Relaxed structures from a DFT study of the L12 Al3Sc(111) / 7 atomic planes of N-terminated rock-salt TaN(111) / L12 Al3Sc(111) junction

They can include metastable forms and reference structures, such as a clean host or a free molecule. Learned potentials proposed many of the starting structures, and made any amorphous part.

The stack (117 Al, 52 N, 39 Sc and 39 Ta atoms), relaxed in r2SCAN under constraints:
247
Lattice="11.4422 0 0 -5.7211 9.9092 0 0 0 43" pbc="T T F"
Al 1.43 0.826 6.5
Al 4.291 0.826 6.5
Al 7.151 0.826 6.5
Al 10.012 0.826 6.5
Sc 0 3.303 6.5
Al 2.861 3.303 6.5
Sc 5.721 3.303 6.5
Al 8.582 3.303 6.5
Al -1.43 5.78 6.5
Al 1.43 5.78 6.5
Al 4.291 5.78 6.5
Al 7.151 5.78 6.5
Sc -2.861 8.258 6.5
Al 0 8.258 6.5
Sc 2.861 8.258 6.5
Al 5.721 8.258 6.5
Al 0 1.652 8.868
Sc 2.861 1.652 8.868
Al 5.721 1.652 8.868
Sc 8.582 1.652 8.868
Al -1.43 4.129 8.868
Al 1.43 4.129 8.868
Al 4.291 4.129 8.868
Al 7.151 4.129 8.868
Al -2.861 6.606 8.868
Sc 0 6.606 8.868
Al 2.861 6.606 8.868
Sc 5.721 6.606 8.868
Al -4.291 9.083 8.868
Al -1.43 9.083 8.868
Al 1.43 9.083 8.868
Al 4.291 9.083 8.868
Sc 0.009 0.02 11.248
Al 1.451 2.468 11.247
Al 9.995 2.476 11.249
Al 5.716 4.942 11.244
Al -0.003 4.972 11.243
Al -4.283 7.42 11.236
Al 1.425 7.44 11.246
Al 4.305 7.435 11.223
Al 2.874 0.003 11.257
Sc 5.727 0.001 11.313
Al 8.583 0.03 11.253
Al 4.277 2.465 11.274
Al 7.147 2.469 11.281
Sc 8.588 4.939 11.266
Sc 2.843 4.955 11.266
Al -1.411 7.421 11.264
Al 4.274 5.825 13.527
Al 5.77 8.263 13.517
Al 1.49 0.829 13.619
Al 10.043 0.862 13.616
Sc -0.011 3.318 13.603
Al 2.826 3.306 13.635
Al 7.119 5.733 13.571
Al -1.418 5.759 13.625
Al 1.418 5.827 13.635
Sc 2.91 8.336 13.611
Al 4.269 0.813 13.676
Al 7.177 0.848 13.699
Sc 5.635 3.288 13.731
Al 8.541 3.257 13.685
Sc -2.827 8.189 13.682
Al 0.033 8.253 13.677
Sc 5.658 6.665 15.826
Al 0.21 1.657 15.865
Al 1.309 4.263 15.937
Al 2.885 6.812 15.866
Al 4.55 9.135 15.913
Al -1.544 4.013 15.957
Al 6.965 4.045 16.032
Al 4.022 4.389 15.993
Al -2.928 6.318 15.978
Sc -0.052 6.59 16.015
Al -4.159 9.011 15.977
Al -1.317 9.009 15.995
Al 5.71 1.48 16.102
Sc 8.76 1.53 16.146
Sc 2.896 1.726 16.08
Al 1.499 9.061 16.133
N 7.215 0.636 17.503
N 10.2 0.116 17.649
N 1.169 2.078 17.6
N 0.455 5.116 17.561
N 2.13 7.585 17.564
N 4.342 1.435 17.713
N 9.528 3.022 17.659
N -0.723 8.222 17.7
N 3.456 4.362 17.839
N -3.689 9.053 17.839
N 6.482 3.735 17.851
N -2.815 6.056 17.89
N 5.705 6.587 17.913
Ta 3.72 6.385 18.43
Ta 5.777 8.571 18.42
Ta -0.549 1.842 18.768
Ta 4.799 3.13 18.835
Ta -1.348 4.779 18.833
Ta 5.66 0.21 18.898
Ta 7.672 2.312 18.876
Ta 1.568 3.862 18.905
Ta 0.533 6.886 18.87
Ta -2.426 7.8 18.917
Ta 2.882 9.254 18.891
Ta 2.467 0.868 19.044
Ta 6.972 5.499 19.089
N 4.404 7.856 19.897
N 0.584 0.312 20.021
N 2.212 5.767 19.984
N 9.154 1.267 20.073
N 3.037 2.753 20.14
N 8.25 4.062 20.125
N 5.102 4.948 20.13
N 0.996 8.629 20.119
N -1.784 9.455 20.112
N 5.914 2.028 20.242
N -0.351 3.419 20.153
N -1.177 6.535 20.247
N -4.169 7.403 20.166
Ta 7.295 0.626 21.117
Ta 2.608 7.638 21.128
Ta 4.519 9.664 21.134
Ta 1.15 2.266 21.184
Ta 0.327 5.197 21.15
Ta -2.918 5.922 21.346
Ta -3.68 9.137 21.329
Ta 4.104 1.276 21.37
Ta 3.424 4.472 21.416
Ta 5.637 6.698 21.399
Ta 6.435 3.811 21.528
Ta 9.428 2.992 21.577
Ta -0.665 8.232 21.575
N -0.645 1.585 22.426
N 0.863 6.935 22.394
N 5.587 0.256 22.538
N 3.728 6.291 22.474
N 5.952 8.627 22.504
N 2.262 0.985 22.601
N 7.576 2.314 22.563
N 4.685 3.059 22.579
N 1.558 3.996 22.565
N -1.382 4.803 22.582
N 2.791 9.393 22.584
N -2.55 7.702 22.732
N 6.994 5.719 22.811
Ta 4.213 8.008 23.648
Ta 5.12 5.004 23.685
Ta -2.013 9.617 23.742
Ta 9.054 1.372 23.804
Ta 2.928 2.686 23.784
Ta -0.185 3.343 23.828
Ta 8.16 4.142 23.788
Ta 2.037 5.929 23.844
Ta -0.884 6.544 23.805
Ta 0.933 8.712 23.758
Ta 0.459 0.525 23.88
Ta 5.945 1.878 23.971
Ta -3.929 7.208 24.355
N 3.33 4.536 24.776
N 5.528 6.85 24.821
N -3.849 9.185 24.816
N 6.345 3.69 24.911
N 0.435 5.253 24.935
N 2.511 7.694 24.937
N 7.243 0.587 24.975
N 4.488 9.84 24.995
N 4.104 1.451 25.127
N 1.181 2.108 25.065
N 9.424 3.006 25.121
N -2.583 5.822 25.077
N -0.713 8.158 25.234
Al 2.85 9.387 26.013
Sc 5.403 0.103 26.257
Al 2.515 1.65 26.433
Sc -0.718 1.741 26.351
Sc 1.074 7.05 26.393
Al -2.311 4.354 26.472
Al -1.886 7.012 26.493
Al 0.53 4.36 26.619
Al 3.366 4.595 26.632
Al 6.24 4.023 26.731
Al 5.52 6.734 26.669
Al -3.881 8.834 26.693
Al 3.339 7.798 28.649
Al 7.632 5.346 28.706
Sc 7.634 0.318 28.802
Al 8.999 2.817 28.822
Al 3.337 2.873 28.757
Sc -0.987 5.361 28.834
Al 1.877 5.418 28.787
Al 10.463 0.395 28.907
Al 6.183 2.746 28.941
Al 0.436 2.82 28.877
Sc 4.798 5.324 28.906
Al -2.439 7.87 28.936
Al 0.366 7.89 28.949
Al 6.21 7.879 28.911
Sc 1.897 0.438 28.967
Al 4.752 0.44 29.05
Al 9.036 1.217 31.24
Al -0.984 3.687 31.234
Sc 1.885 3.711 31.187
Sc 7.612 3.716 31.234
Al 3.302 6.189 31.239
Al 1.874 8.629 31.243
Sc 4.727 8.647 31.228
Al 0.431 1.235 31.301
Al 3.325 1.244 31.312
Al 6.193 1.207 31.293
Al 4.749 3.685 31.268
Al -2.414 6.171 31.266
Al 0.442 6.179 31.274
Al 6.181 6.183 31.273
Al -3.852 8.667 31.317
Sc -1.001 8.65 31.319
Sc -0.98 2.053 33.651
Al 1.88 2.053 33.651
Sc 4.741 2.053 33.651
Al 7.602 2.053 33.651
Al -2.41 4.53 33.651
Al 0.45 4.53 33.651
Al 3.311 4.53 33.651
Al 6.171 4.53 33.651
Sc -3.841 7.007 33.651
Al -0.98 7.007 33.651
Sc 1.88 7.007 33.651
Al 4.741 7.007 33.651
Al -5.271 9.484 33.651
Al -2.41 9.484 33.651
Al 0.45 9.484 33.651
Al 3.311 9.484 33.651
Sc 1.88 0.401 36.02
Al 4.741 0.401 36.02
Sc 7.602 0.401 36.02
Al 10.462 0.401 36.02
Al 0.45 2.878 36.02
Al 3.311 2.878 36.02
Al 6.171 2.878 36.02
Al 9.032 2.878 36.02
Sc -0.98 5.356 36.02
Al 1.88 5.356 36.02
Sc 4.741 5.356 36.02
Al 7.602 5.356 36.02
Al -2.41 7.833 36.02
Al 0.45 7.833 36.02
Al 3.311 7.833 36.02
Al 6.171 7.833 36.02

The stack (111 Al, 52 N, 37 Sc and 39 Ta atoms), relaxed in r2SCAN under constraints:
239
Lattice="11.4422 0 0 -5.7211 9.9092 0 0 0 43" pbc="T T F"
Al 1.43 0.826 6.5
Al 4.291 0.826 6.5
Al 7.151 0.826 6.5
Al 10.012 0.826 6.5
Sc 0 3.303 6.5
Al 2.861 3.303 6.5
Sc 5.721 3.303 6.5
Al 8.582 3.303 6.5
Al -1.43 5.78 6.5
Al 1.43 5.78 6.5
Al 4.291 5.78 6.5
Al 7.151 5.78 6.5
Sc -2.861 8.258 6.5
Al 0 8.258 6.5
Sc 2.861 8.258 6.5
Al 5.721 8.258 6.5
Al 0 1.652 8.868
Sc 2.861 1.652 8.868
Al 5.721 1.652 8.868
Sc 8.582 1.652 8.868
Al -1.43 4.129 8.868
Al 1.43 4.129 8.868
Al 4.291 4.129 8.868
Al 7.151 4.129 8.868
Al -2.861 6.606 8.868
Sc 0 6.606 8.868
Al 2.861 6.606 8.868
Sc 5.721 6.606 8.868
Al -4.291 9.083 8.868
Al -1.43 9.083 8.868
Al 1.43 9.083 8.868
Al 4.291 9.083 8.868
Al 8.568 0.029 11.229
Sc 11.415 0.012 11.227
Al 1.445 2.473 11.207
Al 4.268 2.463 11.248
Al 7.138 2.473 11.24
Al 10.001 2.472 11.238
Al 0.003 4.969 11.225
Al 4.302 7.439 11.221
Al -2.865 9.881 11.236
Sc 8.572 4.944 11.29
Sc 2.875 4.96 11.343
Al 5.722 4.97 11.256
Al -1.427 7.416 11.281
Al 1.407 7.424 11.251
Al 7.149 7.423 11.271
Sc -0.011 9.907 11.301
Al 1.479 0.818 13.471
Sc 2.889 8.327 13.537
Al 8.619 3.248 13.643
Sc 0.065 3.297 13.557
Sc 5.68 3.285 13.586
Al -1.404 5.73 13.587
Al 5.777 8.299 13.568
Al 4.218 0.743 13.735
Al 7.098 0.832 13.705
Al 1.413 5.787 13.679
Sc -2.837 8.173 13.728
Al 0.015 8.216 13.665
Al 10.104 0.814 13.817
Al 2.873 3.269 13.766
Al 7.158 5.733 13.806
Al 4.339 5.892 13.754
Al 5.409 1.647 15.848
Al -1.183 2.788 15.844
Al 7.214 3.808 15.809
Al 2.669 6.892 15.827
Al 2.647 9.766 15.844
Al 4.3 4.299 15.869
Al 1.413 3.666 16.035
Al -1.395 8.892 16.142
Sc -0.187 6.293 16.214
Al -3.27 6.608 16.186
Sc 1.616 0.373 16.321
Sc 5.248 7.79 16.345
N 1.97 2.206 17.364
N 0.07 8.163 17.356
N 1.102 4.983 17.494
N -1.955 5.886 17.475
N 6.657 6.678 17.532
N 3.454 7.295 17.535
N 5.671 9.562 17.548
N 8.235 0.42 17.607
N 5.122 1.307 17.649
N 7.377 3.536 17.626
N -2.725 9.014 17.585
N -1.082 2.725 17.687
N 4.294 4.339 17.727
Ta 1.589 6.904 18.477
Ta 0.7 9.688 18.596
Ta 8.571 2.266 18.658
Ta 2.451 3.764 18.651
Ta -0.701 4.584 18.723
Ta -4.39 8.436 18.741
Ta 3.256 0.934 18.768
Ta 0.374 1.482 18.753
Ta 5.616 2.992 18.805
Ta 7.916 5.341 18.772
Ta 4.726 6.105 18.822
Ta 3.921 9.059 18.806
Ta -1.463 7.661 18.861
N 6.955 1.589 19.82
N 0.758 3.472 19.906
N 2.863 5.665 19.917
N 0.015 6.305 19.901
N 1.981 8.644 19.94
N -1.042 9.612 19.917
N 9.966 0.983 19.999
N 3.767 2.699 20.006
N 9.068 3.844 20.006
N 6.187 4.79 19.978
N 5.387 7.746 19.989
N 1.571 0.095 20.107
N -3.279 7.133 20.075
Ta -1.872 5.751 20.972
Ta 5.219 1.487 21.088
Ta 1.955 1.982 21.058
Ta 3.43 7.504 21.077
Ta 0.134 8.117 21.118
Ta -0.812 2.736 21.183
Ta 4.344 4.455 21.151
Ta 8.129 0.581 21.311
Ta 7.313 3.289 21.259
Ta -2.63 8.916 21.279
Ta 5.46 9.459 21.26
Ta 1.227 5.168 21.376
Ta 6.472 6.438 21.414
N 3.432 0.938 22.277
N 7.894 5.143 22.324
N 0.295 1.285 22.435
N 2.597 3.772 22.354
N -0.666 4.556 22.372
N 1.639 7.132 22.397
N 0.614 9.869 22.385
N 8.863 2.316 22.488
N 5.469 3.138 22.538
N 4.526 6.185 22.492
N -1.506 7.41 22.46
N -4.447 8.326 22.472
N 3.553 9.133 22.504
Ta 0.745 3.204 23.428
Ta 6.963 1.699 23.578
Ta 2.713 5.584 23.632
Ta 0.005 6.226 23.614
Ta 5.092 7.995 23.598
Ta -1.208 9.409 23.615
Ta 1.818 0.275 23.694
Ta 3.752 2.438 23.739
Ta 6.063 4.936 23.677
Ta -3.36 6.863 23.737
Ta 9.828 0.919 23.761
Ta 8.981 4.143 23.769
Ta 1.977 8.423 24.079
N 8.155 0.401 24.716
N 5.096 1.23 24.715
N -0.911 2.765 24.8
N 7.35 3.514 24.764
N 4.145 4.443 24.829
N 0.125 8.027 24.808
N 1.964 2.016 24.882
N 1.049 4.89 24.88
N -1.745 5.745 24.944
N 3.379 7.281 24.902
N -2.747 8.681 24.897
N 5.672 9.765 24.873
N 6.246 6.644 24.967
Al 0.284 1.53 25.934
Al 4.575 6.105 25.898
Al -1.406 7.527 25.911
Al -0.514 4.331 25.97
Sc -4.554 8.387 26.047
Sc 2.466 3.79 26.08
Al 5.246 1.414 26.51
Al 7 3.397 26.54
Al 10.147 0.186 28.373
Al 0.104 7.611 28.421
Al 7.26 0.121 28.461
Al 1.56 0.18 28.519
Al 8.727 2.63 28.528
Al -1.383 5.123 28.507
Al 4.376 5.082 28.465
Al 7.254 5.196 28.524
Sc 2.999 7.572 28.46
Al 4.388 0.11 28.614
Sc 0.126 2.692 28.564
Al 1.515 5.154 28.56
Al 5.831 7.603 28.61
Al 2.985 2.619 28.665
Sc -2.741 7.611 28.685
Sc 5.839 2.633 28.751
Al 0.088 0.964 30.9
Sc 8.677 0.985 30.946
Al -1.342 3.472 30.93
Sc 0.083 5.941 30.943
Al 2.947 5.931 30.906
Sc 5.801 5.931 30.948
Al 1.544 8.409 30.915
Al 4.387 8.425 30.92
Al 5.835 0.94 30.984
Sc 2.962 0.978 30.982
Al 1.529 3.473 30.966
Al 4.362 3.472 31.003
Al 7.281 3.48 30.983
Al -2.768 5.937 30.983
Al -4.205 8.422 30.98
Al -1.299 8.412 30.971
Al 1.531 1.813 33.343
Al 4.392 1.813 33.343
Al 7.252 1.813 33.343
Al 10.113 1.813 33.343
Al 0.101 4.29 33.343
Sc 2.961 4.29 33.343
Al 5.822 4.29 33.343
Sc 8.682 4.29 33.343
Al -1.329 6.768 33.343
Al 1.531 6.768 33.343
Al 4.392 6.768 33.343
Al 7.252 6.768 33.343
Al -2.76 9.245 33.343
Sc 0.101 9.245 33.343
Al 2.961 9.245 33.343
Sc 5.822 9.245 33.343
Al 1.531 0.161 35.711
Al 4.392 0.161 35.711
Al 7.252 0.161 35.711
Al 10.113 0.161 35.711
Sc 0.101 2.639 35.711
Al 2.961 2.639 35.711
Sc 5.822 2.639 35.711
Al 8.682 2.639 35.711
Al -1.329 5.116 35.711
Al 1.531 5.116 35.711
Al 4.392 5.116 35.711
Al 7.252 5.116 35.711
Sc -2.76 7.593 35.711
Al 0.101 7.593 35.711
Sc 2.961 7.593 35.711
Al 5.822 7.593 35.711

One of the parted halves (57 Al, 52 N, 19 Sc and 39 Ta atoms), relaxed in r2SCAN with the first 32 atoms held:
167
Lattice="11.4422 0 0 -5.7211 9.9092 0 0 0 43" pbc="T T F"
Al 1.543 1.575 6.5
Sc 4.403 1.575 6.5
Al 7.264 1.575 6.5
Sc 10.124 1.575 6.5
Al 0.113 4.053 6.5
Al 2.973 4.053 6.5
Al 5.834 4.053 6.5
Al 8.694 4.053 6.5
Al -1.318 6.53 6.5
Sc 1.543 6.53 6.5
Al 4.403 6.53 6.5
Sc 7.264 6.53 6.5
Al -2.748 9.007 6.5
Al 0.113 9.007 6.5
Al 2.973 9.007 6.5
Al 5.834 9.007 6.5
Al 0.113 2.401 8.868
Al 2.973 2.401 8.868
Al 5.834 2.401 8.868
Al 8.694 2.401 8.868
Sc -1.318 4.878 8.868
Al 1.543 4.878 8.868
Sc 4.403 4.878 8.868
Al 7.264 4.878 8.868
Al -2.748 7.356 8.868
Al 0.113 7.356 8.868
Al 2.973 7.356 8.868
Al 5.834 7.356 8.868
Sc -4.178 9.833 8.868
Al -1.318 9.833 8.868
Sc 1.543 9.833 8.868
Al 4.403 9.833 8.868
Al 5.835 0.766 11.236
Al -1.317 3.203 11.228
Al 4.397 3.25 11.249
Sc 7.247 3.24 11.196
Al -2.729 5.701 11.206
Al 0.094 5.692 11.248
Al 2.963 5.699 11.234
Al 5.828 5.691 11.242
Al -4.174 8.196 11.239
Al 0.116 0.734 11.276
Al 2.957 0.743 11.257
Al 8.692 0.744 11.263
Sc 1.539 3.227 11.308
Sc -1.302 8.183 11.338
Al 1.547 8.2 11.252
Sc 4.396 8.171 11.308
Al 8.722 4.042 13.45
Al 7.291 1.647 13.547
Sc 4.39 1.628 13.592
Sc 1.523 6.53 13.577
Al 4.435 6.457 13.643
Sc 7.339 6.519 13.563
Al 5.855 8.949 13.631
Al 1.537 1.54 13.65
Sc 10.144 1.512 13.708
Al 0.034 3.999 13.709
Al -2.751 9.003 13.665
Al 0.171 9.139 13.721
Al 5.891 4.045 13.816
Al 2.972 4.063 13.753
Al -1.305 6.48 13.785
Al 2.969 8.99 13.798
Al 1.279 4.914 15.802
Al 6.009 6.391 15.839
Al 3.082 7.097 15.838
Al 0.14 7.561 15.828
Al 4.309 0.106 15.888
Al 0.125 2.332 16.112
Al 3.203 2.616 16.077
Al -2.739 6.964 16.122
Sc -4.267 9.643 16.127
Al 4.101 9.875 16.149
Sc 6.811 1.253 16.322
Sc 8.954 3.718 16.277
N 1.731 1.806 17.277
N 7.221 3.058 17.406
N 8.224 0.08 17.451
N 3.922 3.75 17.459
N -2.247 5.495 17.45
N 5.386 9.228 17.516
N 5.079 0.735 17.556
N -1.163 2.506 17.584
N 0.966 4.711 17.628
N -3.038 8.297 17.566
N 6.159 6.179 17.665
N 3.172 6.924 17.685
N 0.17 7.696 17.677
Ta 3.097 0.334 18.483
Ta 5.444 2.713 18.619
Ta 7.396 4.765 18.633
Ta 4.459 5.385 18.578
Ta 0.271 1.097 18.734
Ta -0.846 4.381 18.745
Ta 1.401 6.403 18.677
Ta 6.647 8.042 18.743
Ta 8.571 1.824 18.778
Ta 2.243 3.369 18.805
Ta -1.634 7.079 18.796
Ta 3.553 8.775 18.77
Ta 0.668 9.443 18.824
N -1.265 8.986 19.81
N 6.62 1.373 19.91
N 3.755 1.935 19.91
N 0.342 2.942 19.882
N 8.824 3.722 19.912
N 4.879 7.383 19.882
N 10.012 0.5 19.962
N 5.769 4.544 20.027
N 2.796 5.279 19.967
N -3.518 6.659 19.995
N -4.1 9.645 19.986
N -0.136 6.062 20.091
N 1.955 8.086 20.072
Ta 8.116 0.168 21.021
Ta 1.788 1.619 20.976
Ta -1.346 2.339 21.04
Ta 7.043 3.123 20.992
Ta 3.994 3.778 20.976
Ta 1.059 4.559 21.045
Ta -1.985 5.444 21.039
Ta 5.59 9.084 21.169
Ta 4.999 0.644 21.258
Ta 6.181 6.356 21.326
Ta 0.153 7.873 21.269
Ta -2.751 8.423 21.286
Ta 3.397 6.983 21.352
N 0.061 1.157 22.306
N 8.427 1.971 22.344
N 2.293 3.337 22.347
N -0.744 4.076 22.325
N 3.117 0.43 22.401
N 5.368 2.572 22.361
N 7.591 4.853 22.366
N 4.507 5.446 22.425
N 1.496 6.43 22.445
N 3.664 8.84 22.429
N -1.573 7.034 22.48
N -4.492 8.047 22.547
N 0.865 9.52 22.485
Ta -1.088 8.997 23.524
Ta 5.058 7.402 23.597
Ta 9.961 0.522 23.808
Ta 6.706 1.311 23.786
Ta 0.616 2.954 23.809
Ta 8.898 3.654 23.845
Ta 5.857 4.55 23.829
Ta 2.9 5.358 23.822
Ta -0.27 6.042 23.849
Ta 3.719 2.139 23.869
Ta -3.31 6.81 23.881
Ta -4.11 9.7 23.903
Ta 1.911 8.324 23.966
N 1.896 1.668 24.609
N -1.159 2.393 24.553
N 7.186 3.152 24.593
N 4.091 3.877 24.644
N 1.045 4.661 24.585
N -2.014 5.367 24.63
N 5.522 9.308 24.642
N 8.161 0.192 24.678
N 5.006 0.946 24.674
N 6.433 6.152 24.718
N 3.237 7.017 24.717
N 0.241 7.682 24.738
N -2.881 8.493 24.763

One of the parted halves (60 Al and 20 Sc atoms), relaxed in r2SCAN with the first 32 atoms held:
80
Lattice="11.4422 0 0 -5.7211 9.9092 0 0 0 43" pbc="T T F"
Al 0.52 1.451 33.515
Al 3.38 1.451 33.515
Al 6.241 1.451 33.515
Al 9.101 1.451 33.515
Sc -0.911 3.928 33.515
Al 1.95 3.928 33.515
Sc 4.811 3.928 33.515
Al 7.671 3.928 33.515
Al -2.341 6.406 33.515
Al 0.52 6.406 33.515
Al 3.38 6.406 33.515
Al 6.241 6.406 33.515
Sc -3.771 8.883 33.515
Al -0.911 8.883 33.515
Sc 1.95 8.883 33.515
Al 4.811 8.883 33.515
Al -0.911 2.277 35.883
Sc 1.95 2.277 35.883
Al 4.811 2.277 35.883
Sc 7.671 2.277 35.883
Al -2.341 4.754 35.883
Al 0.52 4.754 35.883
Al 3.38 4.754 35.883
Al 6.241 4.754 35.883
Al -3.771 7.231 35.883
Sc -0.911 7.231 35.883
Al 1.95 7.231 35.883
Sc 4.811 7.231 35.883
Al -5.201 9.709 35.883
Al -2.341 9.709 35.883
Al 0.52 9.709 35.883
Al 3.38 9.709 35.883
Al 0.496 1.44 26.264
Al 3.399 1.435 26.268
Al 6.217 1.439 26.264
Al 9.12 1.436 26.268
Al 1.944 3.953 26.266
Al 7.665 3.953 26.266
Al -2.365 6.394 26.263
Al 0.538 6.391 26.268
Al 3.356 6.394 26.263
Al 6.259 6.39 26.269
Al -0.915 8.907 26.266
Al 4.806 8.907 26.265
Sc -0.915 3.928 26.432
Sc 4.807 3.927 26.432
Sc -3.775 8.882 26.432
Sc 1.947 8.882 26.432
Al -0.913 2.252 28.723
Al 4.809 2.252 28.723
Al -2.362 4.765 28.725
Al 0.538 4.765 28.723
Al 3.359 4.765 28.725
Al 6.259 4.765 28.723
Al -3.773 7.207 28.723
Al 1.948 7.206 28.723
Al -5.223 9.72 28.725
Al -2.322 9.719 28.723
Al 0.498 9.72 28.725
Al 3.399 9.719 28.723
Sc 1.949 2.276 28.79
Sc 7.67 2.276 28.791
Sc -0.912 7.231 28.791
Sc 4.809 7.231 28.79
Al 1.949 0.62 31.137
Sc 4.81 0.625 31.12
Al 7.67 0.62 31.137
Sc 10.531 0.625 31.12
Al 0.515 3.104 31.136
Al 3.384 3.105 31.136
Al 6.236 3.104 31.137
Al 9.105 3.105 31.136
Al -0.912 5.575 31.137
Sc 1.949 5.579 31.12
Al 4.809 5.575 31.137
Sc 7.67 5.579 31.12
Al -2.346 8.059 31.137
Al 0.523 8.059 31.137
Al 3.375 8.059 31.136
Al 6.244 8.059 31.136
